Relaxed structures from a DFT study of MoOCl4 adsorbed on Mo/N-terminated β-Mo2N(001)

They can include metastable forms and reference structures, such as a clean host or a free molecule. Learned potentials proposed many of the starting structures, and made any amorphous part.

A slab (Cl4Mo73N36O), relaxed in rev-vdW-DF2 with the first 72 atoms held:
114
Lattice="12.0037 0 0 -3.0009 9.0027 0 0 0 27.5" pbc="T T F"
Mo 1.511 1.5 6
Mo 7.512 1.5 6
Mo -1.49 4.501 6
Mo 4.511 4.501 6
Mo 1.51 7.502 6
Mo 7.512 7.502 6
N 0.01 0 6.094
N 6.012 0 6.094
N 3.011 3.001 6.094
N 9.013 3.001 6.094
N 0.01 6.002 6.094
N 6.012 6.002 6.094
Mo 4.511 1.5 6.189
Mo 10.513 1.5 6.189
Mo 1.511 4.501 6.189
Mo 7.512 4.501 6.189
Mo -1.49 7.502 6.189
Mo 4.511 7.502 6.189
Mo 3.011 0 7.997
Mo 9.013 0 7.997
Mo 0.01 3.001 7.997
Mo 6.012 3.001 7.997
Mo 3.011 6.002 7.997
Mo 9.013 6.002 7.997
N 1.511 1.5 8.091
N 7.512 1.5 8.091
N -1.49 4.501 8.091
N 4.511 4.501 8.091
N 1.51 7.502 8.091
N 7.512 7.502 8.091
Mo 0.01 0 8.185
Mo 6.012 0 8.185
Mo 3.011 3.001 8.185
Mo 9.013 3.001 8.185
Mo 0.01 6.002 8.185
Mo 6.012 6.002 8.185
Mo 4.511 1.5 9.993
Mo 10.513 1.5 9.993
Mo 1.511 4.501 9.993
Mo 7.512 4.501 9.993
Mo -1.49 7.502 9.993
Mo 4.511 7.502 9.993
N 3.011 0 10.088
N 9.013 0 10.088
N 0.01 3.001 10.088
N 6.012 3.001 10.088
N 3.011 6.002 10.088
N 9.013 6.002 10.088
Mo 1.511 1.5 10.182
Mo 7.512 1.5 10.182
Mo -1.49 4.501 10.182
Mo 4.511 4.501 10.182
Mo 1.51 7.502 10.182
Mo 7.512 7.502 10.182
Mo 0.01 0 11.99
Mo 6.012 0 11.99
Mo 3.011 3.001 11.99
Mo 9.013 3.001 11.99
Mo 0.01 6.002 11.99
Mo 6.012 6.002 11.99
N 4.511 1.5 12.084
N 10.513 1.5 12.084
N 1.511 4.501 12.084
N 7.512 4.501 12.084
N -1.49 7.502 12.084
N 4.511 7.502 12.084
Mo 3.011 0 12.178
Mo 9.013 0 12.178
Mo 0.01 3.001 12.178
Mo 6.012 3.001 12.178
Mo 3.011 6.002 12.178
Mo 9.013 6.002 12.178
N -0.005 0.013 14.048
N 3.012 2.997 14.023
N 0.004 6.011 14.044
Mo 1.521 1.524 14.142
N 9.012 3.003 14.053
Mo -1.47 4.514 14.132
Mo 4.494 4.487 14.133
N 6.013 6.001 14.052
Mo 1.504 7.477 14.135
N 3.021 8.995 14.05
Mo 7.518 1.495 14.161
Mo 7.508 7.502 14.161
Mo 4.499 1.491 14.266
Mo 10.479 1.48 14.252
Mo 1.516 4.496 14.253
Mo 7.516 4.508 14.262
Mo -1.498 7.52 14.259
Mo 4.539 7.528 14.252
Mo 6.006 0.048 16.04
Mo 9.008 0.001 15.964
Mo 6.024 3.007 15.967
Mo 8.966 2.993 16.047
Mo 6.043 6.017 16.046
Mo 9.002 6 15.972
Mo 0.004 8.998 15.965
Mo 9.002 8.978 16.036
Mo 0.022 3.032 16.072
Mo 0.066 5.958 16.14
Mo 2.992 5.98 16.068
N 1.504 1.451 16.25
Mo 2.938 3.062 16.163
N 4.572 4.488 16.233
N 10.449 4.515 16.22
N 1.515 7.555 16.229
N 7.516 1.489 16.359
N 7.502 7.517 16.354
O 2.868 3.134 18.152
Mo 1.578 4.436 18.215
Cl -0.232 2.839 18.476
Cl 3.199 6.226 18.473
Cl -0.22 6.252 18.529
Cl 1.629 4.396 20.591

A slab (Cl4Mo73N36O), relaxed in rev-vdW-DF2 with the first 72 atoms held:
114
Lattice="12.0037 0 0 -3.0009 9.0027 0 0 0 27.5" pbc="T T F"
Mo 1.511 1.5 6
Mo 7.512 1.5 6
Mo -1.49 4.501 6
Mo 4.511 4.501 6
Mo 1.51 7.502 6
Mo 7.512 7.502 6
N 0.01 0 6.094
N 6.012 0 6.094
N 3.011 3.001 6.094
N 9.013 3.001 6.094
N 0.01 6.002 6.094
N 6.012 6.002 6.094
Mo 4.511 1.5 6.189
Mo 10.513 1.5 6.189
Mo 1.511 4.501 6.189
Mo 7.512 4.501 6.189
Mo -1.49 7.502 6.189
Mo 4.511 7.502 6.189
Mo 3.011 0 7.997
Mo 9.013 0 7.997
Mo 0.01 3.001 7.997
Mo 6.012 3.001 7.997
Mo 3.011 6.002 7.997
Mo 9.013 6.002 7.997
N 1.511 1.5 8.091
N 7.512 1.5 8.091
N -1.49 4.501 8.091
N 4.511 4.501 8.091
N 1.51 7.502 8.091
N 7.512 7.502 8.091
Mo 0.01 0 8.185
Mo 6.012 0 8.185
Mo 3.011 3.001 8.185
Mo 9.013 3.001 8.185
Mo 0.01 6.002 8.185
Mo 6.012 6.002 8.185
Mo 4.511 1.5 9.993
Mo 10.513 1.5 9.993
Mo 1.511 4.501 9.993
Mo 7.512 4.501 9.993
Mo -1.49 7.502 9.993
Mo 4.511 7.502 9.993
N 3.011 0 10.088
N 9.013 0 10.088
N 0.01 3.001 10.088
N 6.012 3.001 10.088
N 3.011 6.002 10.088
N 9.013 6.002 10.088
Mo 1.511 1.5 10.182
Mo 7.512 1.5 10.182
Mo -1.49 4.501 10.182
Mo 4.511 4.501 10.182
Mo 1.51 7.502 10.182
Mo 7.512 7.502 10.182
Mo 0.01 0 11.99
Mo 6.012 0 11.99
Mo 3.011 3.001 11.99
Mo 9.013 3.001 11.99
Mo 0.01 6.002 11.99
Mo 6.012 6.002 11.99
N 4.511 1.5 12.084
N 10.513 1.5 12.084
N 1.511 4.501 12.084
N 7.512 4.501 12.084
N -1.49 7.502 12.084
N 4.511 7.502 12.084
Mo 3.011 0 12.178
Mo 9.013 0 12.178
Mo 0.01 3.001 12.178
Mo 6.012 3.001 12.178
Mo 3.011 6.002 12.178
Mo 9.013 6.002 12.178
N 5.997 0.013 14.049
N 9.017 2.993 14.04
N 6.005 6.006 14.039
Mo 7.531 1.507 14.122
N 3.006 3.003 14.053
Mo 4.513 4.524 14.119
Mo 10.491 4.491 14.141
N 0.009 6.001 14.056
Mo 7.506 7.475 14.14
N -2.977 8.988 14.052
Mo 1.52 1.495 14.161
Mo 7.512 4.501 14.234
Mo 1.5 7.509 14.161
Mo 4.476 1.477 14.258
Mo 10.514 1.474 14.255
Mo 1.513 4.507 14.267
Mo -1.466 7.516 14.261
Mo 4.514 7.529 14.255
Mo 0.023 0.031 16.042
Mo 3.015 0.004 15.967
Mo 9.017 0.008 15.962
Mo 0.024 3.005 15.967
Mo 2.969 2.989 16.047
Mo 3.007 6.002 15.966
Mo 3.002 8.968 16.038
Mo 6.047 3.045 16.058
Mo 8.967 3.058 16.122
Mo 0.047 6.015 16.05
Mo 6.075 5.964 16.12
Mo 8.997 5.977 16.087
N 7.513 1.451 16.228
N -1.423 4.49 16.233
N 4.448 4.519 16.22
N 7.519 7.554 16.237
N 1.52 1.487 16.359
N 1.503 7.515 16.357
O 6.118 3.117 18.059
Mo 7.402 4.392 18.203
Cl 9.221 2.787 18.517
Cl 5.804 6.219 18.516
Cl 9.223 6.202 18.491
Cl 7.355 4.345 20.576

A slab (Cl4Mo73N36O), relaxed in rev-vdW-DF2 with the first 72 atoms held:
114
Lattice="12.0037 0 0 -3.0009 9.0027 0 0 0 27.5" pbc="T T F"
Mo 1.511 1.5 6
Mo 7.512 1.5 6
Mo -1.49 4.501 6
Mo 4.511 4.501 6
Mo 1.51 7.502 6
Mo 7.512 7.502 6
N 0.01 0 6.094
N 6.012 0 6.094
N 3.011 3.001 6.094
N 9.013 3.001 6.094
N 0.01 6.002 6.094
N 6.012 6.002 6.094
Mo 4.511 1.5 6.189
Mo 10.513 1.5 6.189
Mo 1.511 4.501 6.189
Mo 7.512 4.501 6.189
Mo -1.49 7.502 6.189
Mo 4.511 7.502 6.189
Mo 3.011 0 7.997
Mo 9.013 0 7.997
Mo 0.01 3.001 7.997
Mo 6.012 3.001 7.997
Mo 3.011 6.002 7.997
Mo 9.013 6.002 7.997
N 1.511 1.5 8.091
N 7.512 1.5 8.091
N -1.49 4.501 8.091
N 4.511 4.501 8.091
N 1.51 7.502 8.091
N 7.512 7.502 8.091
Mo 0.01 0 8.185
Mo 6.012 0 8.185
Mo 3.011 3.001 8.185
Mo 9.013 3.001 8.185
Mo 0.01 6.002 8.185
Mo 6.012 6.002 8.185
Mo 4.511 1.5 9.993
Mo 10.513 1.5 9.993
Mo 1.511 4.501 9.993
Mo 7.512 4.501 9.993
Mo -1.49 7.502 9.993
Mo 4.511 7.502 9.993
N 3.011 0 10.088
N 9.013 0 10.088
N 0.01 3.001 10.088
N 6.012 3.001 10.088
N 3.011 6.002 10.088
N 9.013 6.002 10.088
Mo 1.511 1.5 10.182
Mo 7.512 1.5 10.182
Mo -1.49 4.501 10.182
Mo 4.511 4.501 10.182
Mo 1.51 7.502 10.182
Mo 7.512 7.502 10.182
Mo 0.01 0 11.99
Mo 6.012 0 11.99
Mo 3.011 3.001 11.99
Mo 9.013 3.001 11.99
Mo 0.01 6.002 11.99
Mo 6.012 6.002 11.99
N 4.511 1.5 12.084
N 10.513 1.5 12.084
N 1.511 4.501 12.084
N 7.512 4.501 12.084
N -1.49 7.502 12.084
N 4.511 7.502 12.084
Mo 3.011 0 12.178
Mo 9.013 0 12.178
Mo 0.01 3.001 12.178
Mo 6.012 3.001 12.178
Mo 3.011 6.002 12.178
Mo 9.013 6.002 12.178
Mo 7.531 1.504 13.871
N 0.004 0.004 14.029
Mo -1.469 4.493 14.043
N 6.015 6.021 14.049
Mo 7.543 7.453 14.025
N 6.011 0.009 14.088
N 3.003 3.02 14.058
N 9 2.991 14.077
N 0.02 6.013 14.055
Mo 1.461 1.491 14.178
Mo 4.46 1.478 14.24
Mo 4.505 4.55 14.151
Mo 1.547 7.488 14.204
Mo 10.504 1.541 14.29
Mo 1.482 4.48 14.257
Mo 7.54 4.519 14.254
Mo -1.536 7.503 14.268
Mo 4.458 7.465 14.278
N 7.535 1.445 15.883
Mo 9.034 6.011 15.948
Mo 2.974 0.008 15.976
Mo 5.951 2.89 15.994
Mo 0.017 3.038 15.969
Mo 2.962 2.97 16.038
Mo 0.002 6.063 16.042
Mo 5.873 0.015 16.122
Mo 11.927 0.064 16.088
Mo 5.868 5.941 16.094
Mo 3.072 6.04 16.069
N 7.52 7.38 16.112
Mo 9.105 0.037 16.189
Mo 8.968 3.119 16.197
N -1.44 4.526 16.178
N 1.481 1.481 16.341
N 4.447 4.384 16.269
N 1.453 7.493 16.389
O 5.758 1.514 17.595
Mo 7.696 1.552 17.899
Cl 4.5 6.548 18.112
Cl 10.667 0.312 18.194
Cl 9.132 3.372 18.628
Cl 7.671 0.651 20.033
